Relaxed structures: amorphous Ge37As12Se51

A learned potential made each cell by melting and quenching, and DFT then relaxed it at 0 K.

A cell of the glass, with its volume free (12 As, 37 Ge and 51 Se atoms), relaxed in r2SCAN+rVV10:
100
Lattice="14.0049 0 0 0 14.0049 0 0 0 14.0049" pbc="T T T"
Se 3.564 7.308 0.185
Se 9.48 10.794 0.166
As 3.333 3.364 0.439
Ge 5.592 8.836 0.572
As 0.78 0.773 1.219
Se 10.734 1.756 1.169
Ge 11.63 7.313 1.171
Se 13.958 6.329 1.268
Ge 1.532 8.25 1.304
Se 7.34 13.843 1.371
Se 4.832 10.782 1.582
Ge 3.918 5.486 1.718
Se 7.359 7.613 1.703
As 1.294 3.104 1.821
Ge 8.664 12 2.023
Ge 10.035 5.516 2.14
Se 7.233 3.532 2.159
Se 4.265 0.709 2.507
Ge 6.244 5.684 2.569
Se 1.755 11.576 2.771
Se 12.07 9.03 2.876
Se 10.658 12.694 3.114
As 11.973 3.879 3.286
As 13.721 0.661 3.449
As 2.999 2.487 3.543
As 13.605 12.2 3.546
Ge 13.631 7.366 3.593
Se 2.562 5.82 3.686
As 2.004 8.182 3.741
Se 7.765 10.642 3.746
Ge 5.211 9.905 3.917
Ge 3.077 13.188 3.932
Se 9.7 7.268 4.762
Ge 9.919 0.11 4.854
Se 5.85 5.946 4.902
Se 7.57 0.222 4.969
As 1.643 0.915 4.976
Ge 10.932 2.416 5.021
Ge 12.861 5.426 4.974
Se 4.653 11.989 5.198
Ge 9.52 9.873 5.401
Se 9.009 3.647 5.824
Se 0.033 12.237 5.985
Ge 7.693 6.93 6.074
Se 0.694 5.001 6.358
Se 5.333 2.457 6.548
Ge 11.368 6.673 6.463
Ge 7.624 1.876 6.648
Se 7.416 9.195 6.602
Se 12.585 2.158 6.749
Se 12.913 8.523 6.675
Se 10.383 12.961 6.898
Ge 12.576 13.8 7.125
As 4.316 9.653 7.515
Se 3.727 5.614 7.757
Ge 2.06 10.76 7.822
Se 6.902 12.267 7.848
Ge 0.563 6.986 7.986
Ge 5.523 4.093 8.243
Ge 7.522 5.588 8.21
As 3.047 13.085 8.213
Ge 12.025 10.124 8.602
Se 8.489 1.563 8.848
Ge 10.912 6.558 8.9
Ge 4.211 7.658 8.955
Se 1.229 2.642 9.188
As 5.854 10.577 9.237
Se 10.16 8.734 9.413
Se 13.106 13.447 9.412
Ge 1.374 0.247 9.559
Se 9.338 4.892 9.581
Se 6.586 7.321 9.644
Ge 7.614 13.505 9.722
Se 13.019 5.983 9.761
Ge 4.333 12.257 10.132
Ge 1.862 10.031 10.195
Se 5.218 3.004 10.298
Se 9.515 12.242 10.557
Se 2.648 7.789 10.76
Se 13.506 9.926 10.757
Ge 4.432 5.136 11.136
Se 5.86 13.684 11.32
Ge 1.002 2.587 11.539
Se 2.95 11.383 11.875
Se 1.811 0.396 11.96
Ge 7.682 7.203 12.046
Se 12.817 2.986 12.38
Ge 13.706 7.991 12.388
Se 6.203 9.214 12.383
Se 7.831 2.07 12.465
Se 2.27 4.488 12.545
Ge 10.062 12.713 12.835
Se 11.311 8.15 12.998
Se 12.427 12.97 12.983
Se 6.099 5.418 13.071
Se 9.904 5.035 13.686
Ge 9.029 0.652 13.934
Ge 12.685 1.153 13.933
Ge 7.859 3.957 13.882
Se 0.638 9.877 13.988

A cell of the glass, with its volume free (12 As, 37 Ge and 51 Se atoms), relaxed in r2SCAN+rVV10:
100
Lattice="13.9831 0 0 0 13.9831 0 0 0 13.9831" pbc="T T T"
Ge 1.542 3.158 0.019
Se 2.023 7.717 0.11
Ge 0.19 13.016 0.111
Se 9.289 0.194 0.315
Se 3.996 3.704 0.578
Se 5.03 8.943 0.721
Se 6.17 12.347 0.815
Ge 7.192 3.544 0.889
Se 10.931 6.132 0.94
Ge 0.469 9.336 0.854
Ge 7.053 10.207 1.092
Se 1.548 11.397 1.244
Se 11.271 2.403 1.394
Se 0.376 4.952 1.485
Se 10.377 11.013 1.533
Ge 9.628 4.142 1.694
Se 3.502 0.208 2.233
Ge 7.914 13.428 2.25
Ge 4.482 2.337 2.426
Ge 12.935 3.402 2.71
Se 0.723 1.777 2.837
Se 6.844 1.845 2.792
Ge 5.548 8.001 2.908
Se 13.429 8.361 2.859
Ge 10.776 8.765 2.916
Se 6.058 5.677 2.969
Se 7.397 9.479 3.362
Se 12.032 13.066 4.136
As 9.598 4.365 4.214
Se 3.578 8.403 4.164
Se 9.111 6.715 4.488
Ge 0.017 0.32 4.569
As 10.303 0.701 4.576
Ge 3.998 3.417 4.623
Ge 3.578 13.694 4.555
As 12.025 4.408 4.794
Se 5.138 11.943 4.797
Se 2.027 4.788 4.996
Ge 13.555 9.886 4.964
Se 1.546 12.575 5.013
As 5.718 5.097 5.306
Se 11.063 9.663 5.308
Ge 11.603 7.1 5.508
Ge 3.655 6.498 5.591
Ge 11.577 2.328 6.011
Se 3.839 1.525 6.106
Se 0.187 7.621 6.183
Se 13.786 1.603 6.529
Se 8.427 11.482 6.479
Se 7.113 0.823 6.645
Ge 9.247 13.717 6.591
Ge 6.319 12.567 6.78
Ge 8.629 6.384 7.093
Ge 2.015 3.501 7.67
Se 11.034 6.213 7.675
Se 8.712 3.464 7.919
Ge 3.42 6.957 8.011
Se 1.897 10.613 8.145
Se 8.546 8.716 8.227
As 10.893 2.556 8.409
Ge 1.006 7.353 8.419
Se 0.083 5.035 8.613
Se 5.113 8.544 8.557
As 12.068 10.894 8.623
Se 3.962 4.753 8.66
As 12.493 13.304 8.652
As 10.184 0.207 8.814
As 5.051 12.636 8.949
Ge 3.938 10.462 9.421
Ge 0.2 10.568 9.829
Se 5.827 2.134 9.917
Se 1.648 1.862 9.956
Ge 7.73 3.63 10.095
Se 6.692 5.794 10.115
Ge 8.324 7.586 10.246
Se 6.983 12.513 10.338
Se 10.576 10.52 10.414
Se 0.134 8.232 10.516
Ge 0.526 3.803 10.713
As 12.633 13.728 11.064
Se 10.294 6.87 11.332
Ge 3.7 2.518 11.521
Se 0.638 12.399 11.466
Ge 6.292 0.439 11.658
Se 9.302 2.88 11.656
Ge 2.74 8.006 11.688
Se 7.088 9.109 11.677
Se 3.43 10.395 11.742
As 10.674 12.436 11.879
Se 12.622 3.537 12.052
Se 1.844 5.049 12.236
Se 4.022 0.165 12.259
Ge 5.614 7.308 12.629
Ge 7.838 1.702 13.211
Ge 13.326 5.718 13.207
Se 12.731 9.385 13.204
Ge 9.392 7.339 13.509
As 8.97 9.858 13.566
Ge 12.041 11.607 13.805
Se 7.38 6.136 13.882

A cell of the glass, with its volume free (12 As, 37 Ge and 51 Se atoms), relaxed in r2SCAN+rVV10:
100
Lattice="14.0482 0 0 0 14.0482 0 0 0 14.0482" pbc="T T T"
Ge 5.05 4.667 0.004
As 14.017 3.402 0.066
As 3.984 2.467 0.191
Ge 9.748 0.45 0.496
Ge 3.829 11.252 0.609
Ge 12.347 8.118 0.831
Ge 2.171 4.095 0.937
Ge 6.537 7.715 1.111
Se 0.63 7.631 1.226
Se 8.234 12.816 1.206
Se 1.257 11.684 1.333
Ge 0.347 14.013 1.427
Se 6.711 5.376 1.518
As 6.458 0.369 1.612
Se 8.718 8.519 1.574
Se 4.516 13.261 2.314
Se 10.855 1.56 2.407
Ge 13.023 3.016 2.35
Se 11.779 9.837 2.488
Se 5.033 8.743 2.65
Se 11.973 5.145 2.777
Ge 12.252 13.555 2.837
Ge 0.049 6.197 3.011
Se 1.857 0.853 3.085
Se 1.868 4.67 3.29
Se 7.283 0.869 3.884
As 6.1 2.973 3.934
Ge 8.327 8.544 3.914
Ge 13.823 1.343 4.184
Se 8.026 4.303 4.361
Se 8.482 10.857 4.407
As 6.113 7.547 4.462
Ge 11.882 8.714 4.575
Ge 5.507 12.955 4.82
Se 10.03 7.255 4.964
Se 13.876 7.463 4.998
Se 3.959 10.529 5.372
Se 0.453 10.889 5.552
Se 0.611 2.839 5.944
Ge 13.727 13.266 6.038
Se 3.968 0.482 6.051
Se 11.386 12.393 6.093
Ge 5.248 2.432 6.196
As 5.501 9.001 6.409
Ge 7.496 10.496 6.522
As 12.365 10.223 6.554
Ge 8.291 4.123 6.716
Ge 11.028 1.757 6.91
Se 3.785 4.182 6.918
Se 2.387 7.811 7.048
Se 10.591 4.181 7.153
Se 7.009 12.716 7.246
Ge 2.333 10.318 7.35
Se 7.206 2.222 7.591
Se 7.228 6.011 7.74
Ge 13.337 2.144 7.795
Se 9.352 9.609 7.766
Se 12.95 6.24 8.29
Ge 9.535 12.65 8.496
Se 0.109 13.941 8.523
Ge 5.193 5.03 8.625
Ge 1.025 7.29 8.909
Se 10.345 0.977 9.215
As 4.326 7.135 9.559
Ge 5.931 12.339 9.552
Se 6.131 9.913 9.742
Se 0.456 9.363 9.84
Se 0.056 3.048 9.949
Ge 8.437 9.442 9.978
Se 11.469 11.446 9.99
Ge 12.642 4.909 10.246
Ge 12.276 13.815 10.166
Se 2.375 5.943 10.377
Se 5.863 1.294 10.495
As 8.704 7.058 10.526
Ge 4.98 3.464 10.634
Se 10.473 4.128 10.755
Ge 12.388 8.447 10.801
Se 8.143 12.867 10.836
Ge 3.578 0.435 10.961
Ge 3.142 11.275 11.097
Ge 6.276 6.935 11.262
As 9.559 11.078 11.545
Se 0.884 12.421 11.566
As 2.942 2.756 11.985
Se 6.579 4.646 12.127
Se 13.315 6.332 12.07
Ge 12.435 1.012 12.365
Se 9.55 7.727 12.667
Se 4.446 12.742 12.748
Se 2.563 9.402 12.84
Ge 11.038 3.185 12.976
Se 5.805 8.477 13.044
Se 12.546 9.827 13.073
Se 8.806 2.087 13.178
Ge 0.715 10.78 13.203
As 0.698 1.16 13.327
Ge 11.178 6.079 13.614
Se 11.451 13.167 13.608
Se 3.168 6.068 13.961

A cell of the glass, with its volume free (12 As, 37 Ge and 51 Se atoms), relaxed in r2SCAN+rVV10:
100
Lattice="14.0973 0 0 0 14.0973 0 0 0 14.0973" pbc="T T T"
Se 11.384 6.685 0.137
Se 12.107 10.482 0.444
Se 5.778 11.879 0.695
Se 9.648 13.562 0.679
As 7.614 5.371 1.042
Se 11.432 2.479 1.121
As 3.811 4.596 1.109
Se 1.382 1.511 1.157
Ge 3.518 11.484 1.158
Ge 5.329 2.667 1.458
Se 14.045 5.13 1.488
Se 2 7.88 1.468
Ge 9.92 10.855 1.518
Ge 9.765 6.23 1.853
Ge 1.773 3.692 2.071
As 7.651 3.161 2.192
Ge 10.669 0.669 2.448
Se 9.127 8.444 2.602
Ge 3.44 9.403 2.611
Ge 12.48 3.869 2.727
Se 5.616 8.623 2.684
Se 12.654 13.392 2.766
Ge 6.604 10.932 2.881
Ge 13.37 10.356 2.993
Ge 3.448 13.177 2.977
Ge 0.262 0.862 3.144
Se 5.064 0.92 3.117
Se 10.707 5.118 3.732
Se 12.777 7.908 3.805
Se 11.223 11.075 4.189
Se 7.432 6.294 4.388
Ge 10.638 8.796 4.411
Se 1.627 3.66 4.464
Ge 7.246 3.944 4.512
Se 4.752 11.821 4.464
Se 1.714 13.689 4.506
Se 9.796 1.004 4.594
As 13.565 2.66 4.602
Ge 7.742 13.486 4.551
Ge 2.568 9.384 4.981
Se 4.935 3.963 5.276
Se 0.631 10.701 5.501
Ge 4.202 1.514 5.63
Se 1.536 7.231 5.86
Se 8.407 11.604 6.039
Ge 13.502 8.657 6.241
Se 6.401 0.541 6.493
Ge 8.378 6.513 6.543
As 8.216 2.987 6.637
Se 9.821 8.407 6.653
Se 4.259 9.266 6.714
Se 9.769 4.708 7.144
Ge 6.093 4.082 7.547
Se 0.091 0.847 7.558
Se 2.952 12.506 7.632
Se 0.143 4.476 7.724
Ge 5.595 12.479 7.663
Ge 2.572 8.103 7.901
Se 11.928 11.41 8.009
Ge 9.661 12.093 7.981
Se 6.518 6.398 8.088
Se 9.85 0.309 8.527
Se 4.138 2.916 8.466
Ge 2.102 0.435 8.994
Se 0.982 9.495 8.996
Ge 13.42 2.643 9.062
As 13.338 6.238 9.095
Ge 12.43 13.522 9.275
Se 3.297 6.458 9.413
Se 8.297 10.877 9.56
Ge 10.974 3.14 9.669
Ge 2.422 11.307 9.695
Se 5.708 13.419 9.993
Ge 5.162 1.582 10.179
Se 7.354 2.631 10.235
Ge 1.212 6.216 10.607
Se 0.891 12.902 10.566
Se 12.115 5.082 10.805
Se 11.265 8.655 10.821
Ge 9.163 0.235 11.034
Se 0.759 2.244 11.024
Ge 9.881 10.526 11.27
Se 11.125 12.495 11.573
Se 8.467 6.18 11.665
Se 10.851 1.893 11.762
As 3.953 11.103 11.784
Se 5.196 5.167 12.007
As 0.946 4.325 12.187
As 3.873 1.495 12.33
Se 0.425 7.773 12.301
Se 4.322 8.769 12.3
Ge 6.827 3.45 12.412
Ge 10.003 7.71 12.582
Ge 3.352 3.897 12.837
As 8.923 4.401 13.221
Se 8.649 9.649 13.169
As 1.957 11.304 13.343
Ge 2.215 8.841 13.397
As 5.991 1.426 13.547
Ge 12.096 12.966 13.999

A cell of the glass, with its volume free (12 As, 37 Ge and 51 Se atoms), relaxed in r2SCAN+rVV10:
100
Lattice="14.0103 0 0 0 14.0103 0 0 0 14.0103" pbc="T T T"
Se 10.476 10.883 0.01
Ge 10.16 3.219 0.097
Se 9.441 7.287 0.148
Se 10.494 0.819 0.295
Ge 13.888 9.761 0.482
Ge 8.653 9.476 0.699
Se 2.904 6.076 0.877
Ge 6.592 12.383 0.859
As 2.242 3.757 1.056
Se 1.428 0.667 1.157
Ge 3.798 0.697 1.23
As 6.071 3.72 1.233
Se 7.211 1.678 1.66
Ge 11.937 10.452 1.81
Se 4.468 12.579 1.965
Se 1.643 9.467 2.122
Se 10.007 4.22 2.25
As 4.093 2.853 2.459
Ge 1.584 7.14 2.548
Se 13.5 6.031 2.56
Se 8.18 12.535 2.686
Ge 0.69 4.025 2.981
Ge 7.721 4.514 2.961
Se 7.929 6.937 3.018
Ge 8.114 10.203 3.049
Se 13.082 2.333 3.144
Se 11.467 8.513 3.247
Se 12.1 12.373 3.183
Se 5.722 9.843 3.301
Ge 0.68 0.511 3.474
Ge 0.389 11.984 4.002
Se 4.744 5.91 4.089
Se 9.947 0.98 4.325
Ge 6.126 7.786 4.36
Ge 2.568 6.657 4.749
Ge 9.56 8.986 4.793
Se 2.807 0.842 4.885
Se 11.127 5.592 5.047
Ge 13.042 9.593 5.136
Ge 4.147 3.129 5.238
Se 7.567 3.818 5.213
As 1.831 4.319 5.183
Ge 10.024 3.3 5.416
As 8.848 13.755 5.845
Ge 8.883 6.659 5.869
Se 6.575 0.678 6.049
Se 2.756 8.348 6.295
Se 10.917 10.568 6.293
Se 13.259 2.054 6.512
Se 6.601 8.352 6.582
Se 0.286 12.418 6.652
Se 4.04 11.846 6.914
Ge 2.36 13.555 6.897
Se 13.365 7.942 7.037
Ge 0.256 4.173 7.229
Ge 11.806 5.631 7.448
Ge 4.654 6.97 7.571
Ge 5.911 13.074 7.66
Se 4.382 3.191 7.952
Se 9.903 3.36 7.973
Ge 11.426 8.916 8.029
Se 7.745 11.59 8.175
Ge 11.79 1.936 8.344
Se 9.821 7.184 8.264
Se 11.075 13.64 8.308
Ge 2.093 3.142 8.691
Se 2.024 0.544 9.053
Se 1.642 10.734 9.346
Ge 0.091 12.596 9.349
Ge 8.878 13.389 9.296
Se 4.545 8.685 9.381
As 7.434 1.439 9.467
Se 6.688 5.543 9.545
Se 5.525 0.023 9.815
Ge 1.46 6.738 9.888
Se 11.85 10.075 10.049
Se 12.996 2.584 10.248
Se 12.918 6.242 10.199
Ge 5.003 3.829 10.345
Ge 6.201 7.578 10.638
Se 2.42 4.434 10.794
Se 8.229 8.905 10.824
Ge 11.325 4.315 10.988
Ge 11.897 8.087 11.446
Se 9.249 12.512 11.496
Ge 1.831 10.184 11.644
Ge 8.205 1.525 11.839
As 9.567 7.136 11.759
As 10.488 0.556 11.92
Se 4.108 10.803 12.057
As 1.7 7.826 12.242
Se 8.355 3.783 12.621
Se 5.449 7.104 12.823
Se 4.524 1.136 13.024
Se 0.431 11.548 13.05
Se 12.091 4.338 13.336
As 13.52 7.667 13.287
As 6.945 10.525 13.286
Ge 6.764 0.508 13.611
As 4.848 9.289 13.775

A cell of the glass, with its volume free (12 As, 37 Ge and 51 Se atoms), relaxed in r2SCAN+rVV10:
100
Lattice="13.9902 0 0 0 13.9902 0 0 0 13.9902" pbc="T T T"
Se 10.018 9.645 0.016
Se 2.361 12.98 0.131
Se 10.747 3.854 0.242
Se 2.205 3.707 0.443
Ge 3.498 7.376 0.378
Ge 3.429 10.825 0.617
Ge 11.94 0.205 0.841
Se 7.509 4.814 1.004
Ge 5.978 10.579 1.055
As 5.021 1.98 1.213
Ge 11.998 5.537 1.348
Ge 12.107 8.819 1.407
As 7.451 2.444 1.495
Se 12.851 12.108 1.495
Se 5.297 8.17 1.805
As 0.668 2.816 2.116
As 3.927 4.029 2.143
Se 2.047 6.809 2.158
Se 10.593 7.052 2.485
Se 2.021 10.413 2.564
Se 11.376 1.573 2.708
Se 8.064 13.303 2.92
Se 13.498 4.773 2.986
As 9.247 11.242 3.101
Ge 3.384 8.405 3.548
Ge 11.624 11.891 3.557
Se 2.469 2.873 3.76
Ge 2.665 12.558 3.809
Ge 7.262 2.568 3.943
Se 4.863 11.403 4.207
Ge 11.986 0.149 4.526
Se 12.439 9.86 4.461
Se 5.469 1.199 4.677
Se 6.189 4.624 4.714
Ge 6.462 13.034 4.689
Se 7.23 8.742 5.022
Se 0.056 1.106 5.344
Se 10.731 4.127 5.379
Ge 9.38 6.29 5.401
Ge 8.704 10.594 5.45
Ge 9.161 2.43 5.52
Ge 2.243 4.912 5.816
Se 1.448 11.504 5.782
Se 10.253 0.402 6.108
Ge 10.862 9.677 6.262
Se 13.793 4.927 6.366
As 7.706 12.436 6.754
Ge 1.206 13.526 6.842
Se 3.337 0.571 6.964
Se 11.048 7.466 6.96
Ge 6.455 4.15 7.063
Ge 6.775 7.956 7.249
Ge 2.732 2.927 7.365
As 0.866 8.269 7.438
Se 4.482 7.313 7.494
Se 7.876 2.318 7.55
Ge 13.032 2.799 7.667
Se 7.973 5.915 7.801
As 5.878 11.073 7.751
Se 11.203 11.435 7.858
As 1.091 5.923 8.202
As 3.018 9.174 8.236
Se 4.635 4.018 8.563
Se 7.439 9.547 8.843
Se 0.328 13.364 9.036
Se 1.108 2.665 9.064
Se 11.521 4.558 9.181
Ge 13.125 11.321 9.242
Ge 5.724 1.142 9.508
Se 0.285 9.279 9.596
Se 11.124 0.804 9.658
Ge 5.645 12.553 9.754
Ge 4.2 7.968 10.12
Ge 13.259 6.029 10.303
Ge 10.778 2.902 10.741
As 8.368 3.404 10.659
Se 10.487 8.075 10.702
Se 3.496 12.014 10.69
Se 9.102 11.769 10.81
Se 2.735 6.126 10.883
Se 7.638 1.179 11.065
Se 3.848 1.699 11.435
Ge 10.862 13.346 11.516
As 12.639 11.615 11.682
Se 6.371 6.317 11.793
Ge 10.676 10.125 11.755
Ge 6.74 11.596 11.756
Se 0.153 4.341 11.951
Ge 3.96 13.482 12.481
Ge 12.329 3.071 12.626
Ge 7.224 4.281 12.663
Ge 4.225 5.625 12.693
Se 6.496 9.537 12.78
Ge 5.028 3.161 13.03
Ge 10.104 7.215 13.087
Se 2.538 9.145 13.094
Se 13.54 1.113 13.317
Se 6.133 13.204 13.476
Se 9.925 0.164 13.555
Se 12.71 7.054 13.607
